Relaxed structures: F-43m CdS(100) on Amm2 BaTiO3(100)

2 cells of CdS(100) on 2 of BaTiO3(100), with [001] along [010]; the film is strained by −3.0% and −3.3% in the plane and +4.8% along its normal. The learned potential PET-MAD placed the film on the substrate, for up to three pairs of terminations. DFT then relaxed up to 6 Å on each side of the interface, with the rest of the substrate held and the rest of the film rigid, and the same atoms of each slab alone.

The interface (10 Ba, 16 Cd, 30 O, 16 S and 10 Ti atoms), relaxed in r2SCAN+rVV10:
82
Lattice="-4.0028 4.0134 0 -4.024 -4.0134 0 0 0 56" pbc="T T F"
O -5.97 -1.949 6.981
O -1.956 -1.949 6.981
Ba -8.022 -0.003 7.029
Ba -4.009 -0.003 7.029
O -3.953 -1.967 8.888
O -5.979 0.068 8.888
O -1.966 0.068 8.888
Ti -6.043 1.973 8.873
O -3.942 2.046 8.888
Ti -2.029 1.973 8.873
O -5.971 -1.951 10.916
O -1.958 -1.951 10.916
Ba -8.021 0.003 10.925
Ba -4.007 0.003 10.925
O -3.937 -1.958 12.886
Ti -2.053 -2.048 12.886
O -5.971 0.081 12.886
O -1.958 0.081 12.886
Ti -2.043 1.965 12.886
O -3.927 2.055 12.886
Ba -4.019 -4.008 14.872
O -5.97 -1.952 14.872
O -1.957 -1.952 14.872
Ba -4.008 0.005 14.872
O -3.937 -1.958 16.858
Ti -2.053 -2.048 16.858
O -5.971 0.081 16.858
O -1.958 0.081 16.858
Ti -2.043 1.965 16.858
O -3.927 2.055 16.858
Ba -4.019 -4.008 18.844
O -5.97 -1.952 18.844
O -1.957 -1.952 18.844
Ba -4.008 0.005 18.844
O -3.926 -1.948 20.834
O -5.972 0.09 20.819
O -1.956 0.096 20.826
Ti -6.065 1.948 20.823
Ti -2.061 1.959 20.818
O -3.921 2.053 20.823
O -5.979 -1.924 22.811
Ba -0.021 0.012 22.79
O -5.943 2.054 22.817
Ba -3.994 -0.014 22.865
O -5.924 0.074 24.729
O -2.003 0.148 24.735
O -3.892 -2.093 24.824
Ti -6.079 1.87 24.764
Ti -2.105 2.003 24.753
O -3.913 2.222 24.831
Cd -0.404 0.067 26.393
S -5.706 -1.826 27.298
S -5.704 2.038 27.306
Cd -3.683 -1.871 28.842
Cd -3.655 1.946 28.814
S -7.76 0.041 30.313
S -3.745 0.053 30.416
Cd -5.753 0.056 31.89
Cd -1.74 0.056 31.89
S -5.759 -1.951 33.425
S -5.748 2.063 33.425
Cd -3.752 -1.951 34.961
Cd -3.741 2.063 34.961
S -7.76 0.056 36.496
S -3.747 0.056 36.496
Cd -5.753 0.056 38.031
Cd -1.74 0.056 38.031
S -5.759 -1.951 39.566
S -5.748 2.063 39.566
Cd -3.752 -1.951 41.101
Cd -3.741 2.063 41.101
S -7.76 0.056 42.637
S -3.747 0.056 42.637
Cd -5.753 0.056 44.172
Cd -1.74 0.056 44.172
S -5.761 -1.939 45.694
S -5.747 2.051 45.693
Cd -3.752 -1.952 47.237
Cd -3.742 2.059 47.244
S -4.064 -3.957 48.8
S -3.436 0.051 48.803
Cd -5.752 0.047 49.057

The strained slab of F-43m CdS(100) alone (16 Cd and 16 S atoms), relaxed in r2SCAN+rVV10:
32
Lattice="-4.0028 4.0134 0 -4.024 -4.0134 0 0 0 35.84" pbc="T T F"
Cd -1.808 0.078 6.895
S -5.811 1.775 7.144
S -5.828 -1.621 7.151
Cd -3.815 -1.936 8.704
Cd -3.81 2.077 8.712
S -7.837 0.073 10.256
S -3.801 0.069 10.256
Cd -5.818 0.062 11.778
Cd -1.805 0.062 11.778
S -5.824 -1.944 13.313
S -5.813 2.069 13.313
Cd -3.817 -1.944 14.849
Cd -3.806 2.069 14.849
S -7.825 0.062 16.384
S -3.812 0.062 16.384
Cd -5.818 0.062 17.919
Cd -1.805 0.062 17.919
S -5.824 -1.944 19.454
S -5.813 2.069 19.454
Cd -3.817 -1.944 20.99
Cd -3.806 2.069 20.99
S -7.825 0.062 22.525
S -3.812 0.062 22.525
Cd -5.818 0.062 24.06
Cd -1.805 0.062 24.06
S -5.826 -1.932 25.582
S -5.812 2.057 25.581
Cd -3.816 -1.946 27.126
Cd -3.807 2.065 27.132
S -3.501 0.058 28.692
S -0.105 0.063 28.688
Cd -5.816 0.053 28.945

The interface (10 Ba, 16 Cd, 30 O, 16 S and 10 Ti atoms), relaxed in r2SCAN+rVV10:
82
Lattice="-4.0028 4.0134 0 -4.024 -4.0134 0 0 0 56" pbc="T T F"
O -3.867 -1.916 6.735
O -5.926 0.146 6.736
O -1.912 0.146 6.736
O -3.857 2.097 6.735
Ti -6.071 1.95 6.856
Ti -2.057 1.95 6.856
O -5.963 -1.945 8.735
Ba -8.018 0.006 8.653
Ba -4.005 0.006 8.653
O -5.952 2.068 8.735
Ti -2.073 -2.066 10.737
O -3.916 -1.949 10.721
O -5.96 0.1 10.722
O -1.947 0.1 10.722
Ti -2.062 1.947 10.737
O -3.906 2.064 10.721
Ba -4.019 -4.008 12.702
O -5.97 -1.952 12.702
O -1.957 -1.952 12.702
Ba -4.008 0.005 12.702
O -3.937 -1.958 14.688
Ti -2.053 -2.048 14.688
O -5.971 0.081 14.688
O -1.958 0.081 14.688
Ti -2.043 1.965 14.688
O -3.927 2.055 14.688
Ba -4.019 -4.008 16.674
O -5.97 -1.952 16.674
O -1.957 -1.952 16.674
Ba -4.008 0.005 16.674
O -3.937 -1.958 18.66
Ti -2.053 -2.048 18.66
O -5.971 0.081 18.66
O -1.958 0.081 18.66
Ti -2.043 1.965 18.66
O -3.927 2.055 18.66
Ba -4.017 -4.007 20.632
O -5.966 -1.948 20.608
Ba -4.005 0.008 20.632
O -1.961 -1.957 20.663
O -5.974 0.092 22.649
Ti -6.04 1.981 22.616
O -3.924 -1.96 22.659
O -1.961 0.051 22.655
Ti -2.035 1.972 22.689
O -3.959 2.053 22.668
O -5.949 -1.939 24.493
Ba -4.014 -4 24.582
Ba -4.013 0.006 24.583
O -5.969 2.05 24.68
Cd -2.005 -1.977 26.878
S -2.021 0.325 27.549
S -6.033 -0.263 27.554
Cd -4.038 -3.98 29.111
Cd -4.024 0.03 29.113
S -4.022 -1.976 30.642
S -4.033 2.039 30.64
Cd -6.039 -1.977 32.164
Cd -2.026 -1.977 32.164
S -6.034 0.03 33.699
S -2.02 0.03 33.699
Cd -4.038 -3.983 35.234
Cd -4.027 0.03 35.234
S -4.032 -1.977 36.77
S -4.022 2.037 36.77
Cd -6.039 -1.977 38.305
Cd -2.026 -1.977 38.305
S -6.034 0.03 39.84
S -2.02 0.03 39.84
Cd -4.038 -3.983 41.375
Cd -4.027 0.03 41.375
S -4.032 -1.977 42.911
S -4.022 2.037 42.911
Cd -6.039 -1.977 44.446
Cd -2.026 -1.977 44.446
S -6.033 0.018 45.967
S -2.022 0.042 45.968
Cd -4.037 -3.985 47.511
Cd -4.027 0.026 47.518
S -3.722 -1.981 49.078
S -4.328 2.037 49.074
Cd -6.037 -1.986 49.331

The interface (10 Ba, 16 Cd, 30 O, 16 S and 10 Ti atoms), relaxed in r2SCAN+rVV10:
82
Lattice="-4.0028 4.0134 0 -4.024 -4.0134 0 0 0 60.48" pbc="T T F"
O -3.867 -1.916 7.506
O -5.926 0.146 7.508
O -1.912 0.146 7.508
O -3.857 2.097 7.506
Ti -6.071 1.95 7.627
Ti -2.057 1.95 7.627
Ba -8.018 0.006 9.424
Ba -4.005 0.006 9.424
O -5.963 -1.945 9.506
O -5.952 2.068 9.506
Ti -2.073 -2.066 11.509
O -3.916 -1.949 11.493
O -5.96 0.1 11.493
O -1.947 0.1 11.493
Ti -2.062 1.947 11.509
O -3.906 2.064 11.493
Ba -4.019 -4.008 13.474
O -5.97 -1.952 13.474
O -1.957 -1.952 13.474
Ba -4.008 0.005 13.474
O -3.937 -1.958 15.459
Ti -2.053 -2.048 15.459
O -5.971 0.081 15.459
O -1.958 0.081 15.459
Ti -2.043 1.965 15.459
O -3.927 2.055 15.459
Ba -4.019 -4.008 17.445
O -5.97 -1.952 17.445
O -1.957 -1.952 17.445
Ba -4.008 0.005 17.445
O -3.937 -1.958 19.431
Ti -2.053 -2.048 19.431
O -5.971 0.081 19.431
O -1.958 0.081 19.431
Ti -2.043 1.965 19.431
O -3.927 2.055 19.431
Ba -4.013 -4.002 21.405
O -5.964 -1.953 21.381
O -1.96 -1.954 21.382
Ba -4.002 0.006 21.405
O -3.945 -1.963 23.441
O -5.971 0.064 23.421
O -1.959 0.067 23.421
O -3.938 2.049 23.395
Ti -6.026 1.981 23.46
Ti -2.032 1.982 23.461
Ba -4.014 -3.996 25.328
O -6.006 -1.955 25.329
Ba -4.003 -0.01 25.33
O -5.909 2.06 25.32
S -3.799 -2.001 28.119
Cd -5.423 -2.012 29.883
Cd -2.17 -2.01 29.879
S -5.789 -0.001 31.354
S -1.775 -0.007 31.352
Cd -7.794 -0.018 32.913
Cd -3.781 0.011 32.913
S -3.785 -2.01 34.429
S -3.774 2.003 34.429
Cd -5.792 -2.01 35.965
Cd -5.781 2.003 35.965
S -5.786 -0.003 37.5
S -1.773 -0.003 37.5
Cd -7.793 -0.003 39.035
Cd -3.78 -0.003 39.035
S -3.785 -2.01 40.57
S -3.774 2.003 40.57
Cd -5.792 -2.01 42.106
Cd -5.781 2.003 42.106
S -5.786 -0.003 43.641
S -1.773 -0.003 43.641
Cd -7.793 -0.003 45.176
Cd -3.78 -0.003 45.176
S -3.785 -2.01 46.711
S -3.774 2.003 46.711
Cd -5.78 -2.01 48.237
Cd -5.801 2.004 48.247
S -5.747 -0.011 49.778
S -1.725 0.003 49.779
Cd -3.704 0.415 51.265
Cd -3.691 3.58 51.279
S -3.989 1.991 53.024

The strained slab of F-43m CdS(100) alone (16 Cd and 16 S atoms), relaxed in r2SCAN+rVV10:
32
Lattice="-4.0028 4.0134 0 -4.024 -4.0134 0 0 0 38.4" pbc="T T F"
S -3.765 -2.184 6.742
Cd -5.348 -1.94 8.501
Cd -2.188 -1.94 8.508
S -5.761 0.039 9.996
S -1.76 0.041 9.993
Cd -7.774 -0.026 11.527
Cd -3.758 0.006 11.537
S -3.766 -2.011 13.063
S -3.756 2.003 13.063
Cd -5.773 -2.01 14.598
Cd -5.762 2.003 14.598
S -5.767 -0.004 16.134
S -1.754 -0.004 16.134
Cd -7.774 -0.004 17.669
Cd -3.761 -0.004 17.669
S -3.766 -2.011 19.204
S -3.756 2.003 19.204
Cd -5.773 -2.01 20.739
Cd -5.762 2.003 20.739
S -5.767 -0.004 22.275
S -1.754 -0.004 22.275
Cd -7.774 -0.004 23.81
Cd -3.761 -0.004 23.81
S -3.766 -2.011 25.345
S -3.756 2.003 25.345
Cd -5.761 -2.011 26.871
Cd -5.783 2.003 26.881
S -5.729 -0.012 28.412
S -1.706 0.002 28.412
Cd -3.685 0.415 29.899
Cd -3.672 3.58 29.912
S -3.97 1.991 31.658
